Relaxed structures: amorphous Ti59La36Hf5 oxide

A learned potential made each cell by melting and quenching, and DFT then relaxed it at 0 K.

A cell of the glass, with its volume free (Hf2La12O64Ti21), relaxed in r2SCAN+rVV10:
99
Lattice="10.8051 0 0 0 10.8051 0 0 0 10.8051" pbc="T T T"
La 7.062 1.709 0.086
O 1.76 5.961 0.177
Ti 6.251 5.865 0.326
Ti 3.462 6.88 0.274
O 8.722 0.028 0.382
La 2.315 3.366 0.387
O 4.465 5.2 0.541
O 5.394 7.559 0.606
O 4.89 2.614 1.311
Ti 0.218 7.002 1.316
Ti 5.938 9.362 1.273
O 4.08 10.172 1.352
O 9.234 6.781 1.484
Ti 2.113 9.959 1.539
O 0.253 0.278 1.568
La 9.329 4.26 1.553
O 7.656 8.865 1.721
O 2.572 1.204 1.816
O 2.999 7.928 1.797
O 6.273 0.339 1.99
O 6.767 5.386 1.97
O 0.592 8.64 2.082
Ti 4.487 0.978 2.225
O 8.152 2.316 2.261
O 0.406 2.874 2.277
Ti 4.797 4.316 2.386
O 0.429 5.5 2.367
O 3.091 4.118 2.646
La 8.768 10.721 2.79
Ti 1.062 1.403 3.091
O 5.43 8.605 3.143
La 7.756 7.194 3.355
Ti 3.796 7.603 3.47
O 1.93 10.195 3.533
O 4.581 6.017 3.628
O 5.75 3.453 3.755
O 4.558 0.527 3.992
Ti 0.818 8.7 4.021
Ti 7.477 2.748 4.053
O 8.839 4.154 4.097
O 1.97 7.243 4.25
O 9.807 8.349 4.247
La 1.244 4.562 4.333
O 10.528 0.558 4.382
O 1.962 2.189 4.418
O 7.495 0.927 4.516
Ti 5.383 9.758 4.748
O 3.862 8.783 5.028
O 7.11 6.165 5.327
O 6.952 8.88 5.297
O 10.257 6.031 5.532
La 2.892 0.504 5.786
O 0.884 9.217 5.844
O 7.294 3.203 5.87
La 5.285 4.689 5.872
Hf 8.573 4.899 6.084
O 2.979 5.108 6.069
Ti 10.483 0.084 6.195
Ti 10.048 7.724 6.392
O 5.124 10.573 6.451
O 9.289 9.621 6.638
La 7.38 0.551 6.849
O 3.892 2.638 6.786
O 0.993 3.478 6.753
La 2.606 7.485 6.791
Ti 6.852 7.678 6.784
O 9.483 1.475 6.943
O 5.128 7.31 7.081
O 1.036 0.839 7.338
O 8.608 6.951 7.279
Ti 2.414 4.172 7.648
O 6.925 5.063 7.642
O 9.3 4.089 7.8
O 0.313 7.349 7.79
O 2.619 9.61 7.802
O 7.067 9.034 8.033
Hf 10.664 2.599 8.272
O 2.216 5.851 8.333
Ti 4.458 2.156 8.438
O 6.211 1.695 8.646
La 4.844 9.399 8.799
O 3.531 0.756 9.043
Ti 1.681 10.667 8.965
Ti 8.092 5.054 9.063
O 3.644 3.603 9.167
O 0.991 4.042 9.234
O 10.536 10.308 9.331
Ti 0.597 6.094 9.358
O 3.515 7.635 9.548
O 1.121 1.579 9.838
O 7.346 6.666 9.844
O 9.764 5.366 9.972
La 8.683 8.653 10.027
O 9.445 2.283 10.064
O 0.054 7.631 10.338
O 7.198 4.199 10.427
O 6.338 10.021 10.437
O 1.989 9.798 10.581
Ti 10.354 0.735 10.682

A cell of the glass, with its volume free (HfLa14O65Ti21), relaxed in r2SCAN+rVV10:
101
Lattice="10.954 0 0 0 10.954 0 0 0 10.954" pbc="T T T"
O 0.627 0.271 0.087
O 1.558 7.753 0.193
Ti 10.762 7.43 0.293
Ti 1.26 2.14 0.354
O 9.665 2.416 0.403
La 3.506 6.02 0.433
Ti 4.827 1.818 0.683
O 4.809 10.935 0.902
O 6.521 4.583 1.042
Ti 8.144 1.161 1.139
O 1.863 3.865 1.096
O 7.242 8.447 1.05
La 8.881 4.617 1.287
O 9.759 6.657 1.627
O 4.141 8.243 1.595
O 10.565 9.076 1.569
Hf 5.677 9.418 2.044
Ti 0.378 10.65 1.967
O 2.221 10.255 2.093
O 1.044 1.692 2.213
O 7.305 10.846 2.18
O 7.801 2.554 2.343
O 2.069 6.131 2.345
O 4.87 2.419 2.367
O 9.695 0.707 2.588
Ti 6.019 3.97 2.791
Ti 1.549 4.493 2.782
O 10.656 3.986 2.919
La 8.728 8.273 2.998
O 4.909 5.246 3.14
Ti 10.513 2.2 3.422
La 2.116 8.186 3.386
O 7.68 5.241 3.52
La 2.917 1.146 3.746
O 4.973 10.724 3.658
O 6.349 8.525 3.761
O 2.734 3.562 3.864
O 0.624 10.19 3.945
O 10.609 7.62 4.184
La 7.39 0.905 4.315
O 6.427 3.241 4.57
O 0.788 1.94 4.69
O 9.166 2.598 4.847
O 1.437 5.551 4.907
O 3.965 8.126 4.893
O 8.911 9.867 4.934
Ti 8.269 4.299 4.966
La 5.702 6.518 5.056
Ti 4.932 9.655 5.144
Ti 10.858 9.472 5.5
O 9.627 5.355 5.631
Ti 0.119 6.604 5.615
Ti 2.778 4.267 5.662
O 1.359 8.243 5.845
O 3.451 10.668 5.795
O 6.437 10.079 6.09
O 4.084 2.84 6.203
O 7.532 7.399 6.215
O 3.893 5.507 6.274
Ti 5.922 3.152 6.53
O 7.194 4.67 6.467
Ti 8.108 9.065 6.462
O 6.861 1.667 6.578
La 10.839 2.273 6.741
O 9.874 8.214 6.727
O 10.883 10.803 6.687
O 1.694 3.883 7.08
O 5.107 7.797 7.381
O 0.477 6.306 7.606
La 2.757 7.313 7.589
Ti 2.872 10.906 7.571
O 1.777 1.299 7.876
La 8.797 6.148 7.931
O 10.06 4.088 8.102
O 8.253 9.794 8.158
O 5.765 3.195 8.426
O 2.056 9.555 8.487
O 4.243 0.502 8.595
O 9.258 1.538 8.596
La 6.712 0.589 8.701
La 3.314 2.959 8.693
Ti 0.711 4.987 8.892
La 10.511 10.319 8.987
Ti 5.588 7.665 9.07
O 2.466 5.293 9.273
O 7.457 7.331 9.373
Ti 9.566 2.979 9.572
O 5.503 5.744 9.642
O 0.675 3.047 9.718
O 3.87 7.751 9.745
O 6.068 9.397 9.742
O 8.103 4.161 9.835
O 9.74 8.359 10.028
Ti 6.182 4.176 10.131
O 10.632 5.711 10.237
Ti 7.829 8.935 10.335
O 8.401 10.742 10.642
O 4.505 3.521 10.73
La 3.016 9.773 10.809
O 2.931 1.582 10.918
O 6.6 1.84 10.935

A cell of the glass, with its volume free (Hf2La12O64Ti21), relaxed in r2SCAN+rVV10:
99
Lattice="10.9819 0 0 0 10.9819 0 0 0 10.9819" pbc="T T T"
Ti 4.315 1.263 0.098
O 6.798 5.735 0.248
O 2.931 0.126 0.385
O 6.165 2.05 0.464
O 10.063 10.07 0.472
La 1.815 5.883 0.674
O 7.594 9.404 0.737
Ti 9.349 8.512 1.147
O 4.23 5.179 1.213
O 8.534 3.831 1.254
O 0.05 7.427 1.468
O 5.31 7.75 1.73
O 5.532 10.764 1.691
O 4.082 2.003 1.925
O 2.034 3.809 1.971
Ti 6.434 9.215 2.133
O 8.022 1.412 2.274
Ti 6.211 1.656 2.397
Ti 3.991 3.811 2.381
O 8.023 7.769 2.484
La 7.163 5.603 2.566
O 2.448 7.221 2.627
O 10.839 2.319 2.77
Ti 9.155 2.884 2.97
O 5.912 3.44 3.006
Ti 0.716 8.02 3.037
O 9.949 9.146 3.023
La 3.358 10.852 3.024
Ti 4.113 7.348 3.528
Ti 1.497 3.064 3.598
O 9.349 4.742 3.593
O 1.463 9.548 3.726
O 5.118 5.948 3.849
O 7.306 9.872 3.778
O 4.868 9.058 3.919
O 5.522 0.963 3.987
O 3.286 3.704 4.079
O 1.835 1.374 4.176
La 10.558 0.216 4.329
Ti 8.501 8.527 4.302
O 0.105 6.941 4.409
O 8.884 2.321 4.625
O 7.941 6.804 4.819
O 0.621 3.988 4.968
Ti 10.32 5.363 5.04
O 3.136 7.26 5.176
Hf 5.867 10.369 5.366
La 4.988 3.007 5.542
O 9.863 9.081 5.498
O 3.824 10.969 5.551
O 7.497 9.184 6.165
O 0.952 10.709 6.234
La 1.157 8.316 6.256
O 9.271 0.45 6.388
Ti 2.431 0.736 6.427
O 6.447 1.105 6.367
O 6.692 4.338 6.45
O 9.126 5.133 6.433
Ti 7.313 6.031 6.388
O 2.575 2.619 6.621
O 5.697 7.151 6.649
Ti 3.936 6.655 6.693
O 0.599 5.765 6.806
O 3.723 4.845 6.917
La 8.638 2.635 6.953
Ti 1.249 3.959 7.004
Ti 9.124 9.863 7.149
O 5.399 9.939 7.447
O 10.939 2.908 7.543
O 2.952 7.705 7.744
O 7.793 6.888 7.948
O 10.391 8.474 7.932
Ti 6.613 8.512 8.013
Ti 5.843 0.905 8.148
O 5.005 2.577 8.051
O 2.781 0.376 8.151
Ti 3.647 3.869 8.625
La 9.938 6.144 8.634
O 7.856 9.662 8.654
O 7.361 1.637 8.829
O 1.886 4.229 8.79
O 10.014 10.939 8.9
O 8.753 4.081 9.299
La 3.556 9.388 9.406
O 4.63 5.128 9.483
O 5.637 8.035 9.491
La 1.161 1.191 9.709
Ti 10.522 9.36 9.657
O 5.219 0.215 9.794
O 1.255 9.681 9.758
La 6.558 3.806 10.011
O 3.459 2.549 10.134
O 9.595 7.798 10.412
O 10.879 5.071 10.617
O 10.232 2.041 10.747
O 3.188 7.405 10.7
La 8.192 0.466 10.756
Ti 9.709 3.746 10.841
Hf 5.054 6.698 10.912

A cell of the glass, with its volume free (Hf2La12O62Ti20), relaxed in r2SCAN+rVV10:
96
Lattice="10.7537 0 0 0 10.7537 0 0 0 10.7537" pbc="T T T"
O 1.268 7.646 0.06
O 0.318 2.653 0.206
La 8.914 3.925 0.159
O 5.769 6.941 0.583
O 3.613 2.624 0.789
Ti 5.529 3.286 0.832
La 3.3 6.119 0.832
O 1.77 10.731 0.819
O 4.458 0.444 1.07
O 8.021 10.007 1.113
La 9.703 7.619 1.203
La 5.714 9.312 1.154
La 10.281 0.756 1.342
O 3.366 8.488 1.459
O 1.944 4.266 1.698
O 8.121 5.598 1.848
O 6.766 2.48 1.856
O 5.07 4.762 1.991
Ti 6.522 6.264 2.188
Ti 3.238 1.137 2.314
O 9.922 3.524 2.619
O 7.414 8.023 2.605
O 10.033 9.498 2.775
O 1.385 1.757 2.934
Ti 0.924 3.552 2.95
O 10.582 6.405 3.149
O 2.916 6.549 3.223
Ti 8.179 9.717 3.179
O 8.745 0.977 3.306
Ti 3.187 8.487 3.319
O 6.409 10.683 3.301
O 4.32 1.984 3.437
O 2.98 10.418 3.422
Ti 7.086 1.683 3.535
O 6.263 5.931 3.998
Ti 1.277 6.499 4.148
O 4.764 8.526 4.096
La 8.585 4.917 4.196
La 4.503 4.249 4.377
O 1.667 4.493 4.421
O 6.851 3.279 4.487
O 1.622 8.385 4.457
La 0.474 0.09 4.767
O 8.372 9.438 4.982
La 4.65 0.041 5.27
O 6.822 1.034 5.749
O 9.397 1.286 5.956
O 9.937 4.172 5.979
O 0.892 6.308 5.962
La 6.056 7.319 5.995
O 8.186 6.302 6.099
O 2.358 0.203 6.167
O 4.29 2.435 6.178
O 1.039 2.553 6.153
O 4.024 6.079 6.162
Ti 1.092 4.485 6.394
Ti 8.008 10.563 6.392
O 10.561 9.707 6.778
La 1.841 8.357 6.949
O 4.13 8.955 6.897
O 6.581 9.526 7.01
Ti 9.971 2.499 7.104
Hf 2.677 1.859 7.259
O 2.699 4.068 7.357
La 6.269 2.658 7.625
Hf 9.182 5.584 7.624
O 5.799 5.001 7.725
Ti 3.765 5.484 7.9
O 8.586 3.433 8.016
O 4.516 0.654 8.076
O 0.268 4.681 8.108
O 8.551 0.174 8.194
O 0.27 1.434 8.269
O 10.426 7.124 8.281
Ti 5.153 9.366 8.348
Ti 10.545 10.434 8.446
O 2.536 6.759 8.506
O 5.602 7.562 8.637
O 1.431 9.683 8.939
O 7.995 5.953 9.184
O 2.701 1.968 9.313
Ti 0.778 6.251 9.434
Ti 6.165 5.937 9.477
O 4.418 5.207 9.703
O 6.341 10.204 9.752
O 5.584 2.2 9.898
O 3.891 9.625 9.854
Ti 4.217 1.034 9.978
O 1.967 4.804 9.992
Ti 8.095 10.712 10.082
O 9.84 9.86 10.156
O 8.541 1.585 10.6
O 6.626 4.371 10.622
Ti 2.221 9.303 10.625
Ti 1.967 3.195 10.686
O 10.297 5.767 10.699

A cell of the glass, with its volume free (Hf2La12O62Ti20), relaxed in r2SCAN+rVV10:
96
Lattice="10.8351 0 0 0 10.8351 0 0 0 10.8351" pbc="T T T"
Ti 3.993 0.158 0.03
Hf 8.813 3.714 0.071
O 5.357 9.529 0.181
La 7.32 0.619 0.3
O 6.859 3.084 0.47
Ti 8.168 6.708 0.497
O 10.078 10.112 0.652
O 3.923 1.71 0.904
O 6.58 7.285 0.906
O 3.971 7.175 1.117
O 10.604 3.915 1.175
O 9.662 7.652 1.227
Ti 1.484 10.126 1.243
O 1.204 1.083 1.305
O 3.256 9.994 1.547
O 8.366 5.177 1.648
O 4.278 4.481 1.975
O 7.749 9.598 1.972
O 1.894 5.791 2.232
La 2.287 2.982 2.277
Ti 9.45 9.361 2.257
O 5.913 0.583 2.409
Ti 3.677 6.172 2.549
La 5.402 8.954 2.477
O 8.607 2.754 2.673
Ti 9.905 4.059 2.819
La 6.461 4.194 2.752
O 0.797 9.42 2.803
O 9.71 0.215 3.319
O 5.394 6.381 3.55
O 0.356 3.228 3.686
O 3.21 7.694 3.815
Ti 5.289 0.99 4.048
Ti 8.375 1.344 3.956
La 0.862 7.034 4.021
O 3.769 2.002 4.059
O 9.655 8.548 4.051
O 9.745 5.491 4.243
O 6.669 2.3 4.281
O 4.267 10.194 4.331
Ti 0.363 10.362 4.514
O 7.302 10.534 4.681
O 1.414 0.904 4.972
O 7.061 4.915 5.041
O 7.531 7.473 5.027
O 1.97 5.096 5.072
Ti 3.379 8.84 5.283
O 1.405 9.074 5.291
Ti 8.337 9.164 5.254
O 9.079 1.983 5.404
Ti 5.784 6.588 5.358
Ti 8.563 5.813 5.614
Ti 3.194 1.219 5.857
O 5.061 8.206 5.868
La 0.397 3.14 6.033
O 9.866 10.229 5.95
O 5.14 1.269 6.131
O 4.534 5.496 6.207
La 7.119 2.867 6.588
O 2.555 7.413 6.647
Ti 2.596 5.616 6.692
O 9.068 4.421 6.792
O 3.277 10.308 6.794
O 2.581 2.467 6.863
O 9.233 6.977 7.062
O 7.825 9.25 7.131
O 6.747 6.29 7.244
O 0.903 5.087 7.455
Ti 9.466 0.148 7.639
La 5.672 10.4 7.622
O 10.711 1.394 7.738
O 7.813 0.909 7.936
Ti 5.203 5.435 8.094
Ti 7.688 7.727 8.119
O 5.793 3.771 8.23
La 1.823 9.123 8.282
O 3.363 5.157 8.432
Hf 10.024 5.509 8.37
O 6.049 8.297 8.763
O 10.311 9.757 8.812
O 10.224 3.82 9.38
O 0.17 6.961 9.414
O 3.467 7.893 9.434
O 5.313 0.889 9.628
O 2.481 0.072 9.835
O 8.377 5.496 9.842
O 8.482 8.025 9.786
O 5.32 5.884 9.89
La 0.72 1.997 9.989
La 4.675 3.331 10.306
Ti 5.041 7.746 10.289
Ti 10.272 8.61 10.361
La 2.092 6.027 10.491
O 9.177 1.772 10.615
O 2.304 3.711 10.73
O 1.246 8.677 10.813

A cell of the glass, with its volume free (HfLa14O65Ti21), relaxed in r2SCAN+rVV10:
101
Lattice="10.9811 0 0 0 10.9811 0 0 0 10.9811" pbc="T T T"
O 9.003 5.478 0.084
La 6.476 1.689 0.26
O 0.666 3.542 0.495
Ti 9.647 0.373 0.978
O 7.112 4.023 1.133
La 2.611 10.592 1.153
O 2.195 6.646 1.465
O 4.26 8.562 1.485
O 6.986 8.552 1.513
O 8.675 1.755 1.612
La 2.719 4.073 1.759
La 9.558 4.081 1.839
O 0.818 9.082 1.813
O 4.835 5.742 1.851
O 10.421 6.581 2.022
O 9.334 9.992 2.121
O 6.245 0.353 2.254
O 2.695 1.701 2.288
O 5.074 2.954 2.269
O 0.079 0.883 2.456
Ti 6.079 4.651 2.596
Ti 0.921 7.506 2.646
Ti 5.678 9.585 2.602
Ti 3.852 7.185 2.783
O 0.671 3.468 3.235
La 8.559 7.737 3.233
O 7.604 5.547 3.255
O 4.108 10.603 3.269
Ti 4.478 1.551 3.361
Ti 10.908 10.154 3.41
Ti 1.304 1.729 3.584
O 3.021 5.32 3.715
O 2.418 7.824 3.797
O 5.034 8.062 3.794
La 7.917 1.025 4.016
O 7.001 9.61 4.032
O 9.025 3.289 4.115
O 10.802 8.372 4.089
O 1.504 10.797 4.256
O 3.269 2.591 4.501
O 5.533 4.489 4.503
O 5.65 1.475 4.717
O 9.703 10.683 4.688
Ti 10.606 3.653 4.954
O 10.735 5.438 5.016
Ti 3.716 4.537 5.118
O 0.569 2.043 5.321
La 3.357 9.399 5.274
O 8.294 7.826 5.595
La 7.65 4.825 5.672
Ti 7.006 9.227 5.888
O 3.779 6.396 5.957
O 7.199 0.034 6.332
O 7.247 2.692 6.274
O 2.334 4.224 6.394
O 5.382 8.766 6.386
La 10.255 9.371 6.5
O 4.193 0.388 6.697
Ti 5.925 1.598 6.663
O 9.757 3.65 6.723
La 2.384 1.888 6.799
La 1.164 6.146 6.784
O 1.521 8.579 6.768
O 6.613 6.554 7.168
O 4.711 3.015 7.268
Ti 4.812 7.016 7.269
O 10.024 7.125 7.519
O 8.018 9.109 7.68
Ti 8.303 7.195 7.9
O 9.53 0.273 7.969
O 1.606 10.963 8.209
O 3.841 8.247 8.277
O 8.357 5.271 8.403
Ti 9.66 3.668 8.51
O 4.291 5.626 8.453
O 6.446 0.979 8.589
Ti 1.704 8.86 8.667
Ti 7.855 10.768 8.666
O 0.083 2.316 8.886
Ti 4.183 3.844 8.883
La 4.385 10.587 8.941
O 2.746 2.585 9.039
O 0.137 4.846 9.006
Ti 0.054 0.354 9.119
O 1.564 7.086 9.139
O 10.958 9.27 9.144
O 8.38 3.083 9.705
O 6.383 9.535 9.701
Ti 1.291 3.612 9.829
O 8.516 7.771 9.765
O 5.604 3.633 9.944
Hf 7.339 4.838 10.183
O 2.678 9.317 10.196
O 8.506 0.065 10.425
O 2.842 4.638 10.371
O 6.161 6.618 10.353
La 3.647 6.97 10.458
La 10.619 6.985 10.482
Ti 7.002 8.195 10.698
O 0.284 0.4 10.918
O 4.393 0.619 10.963
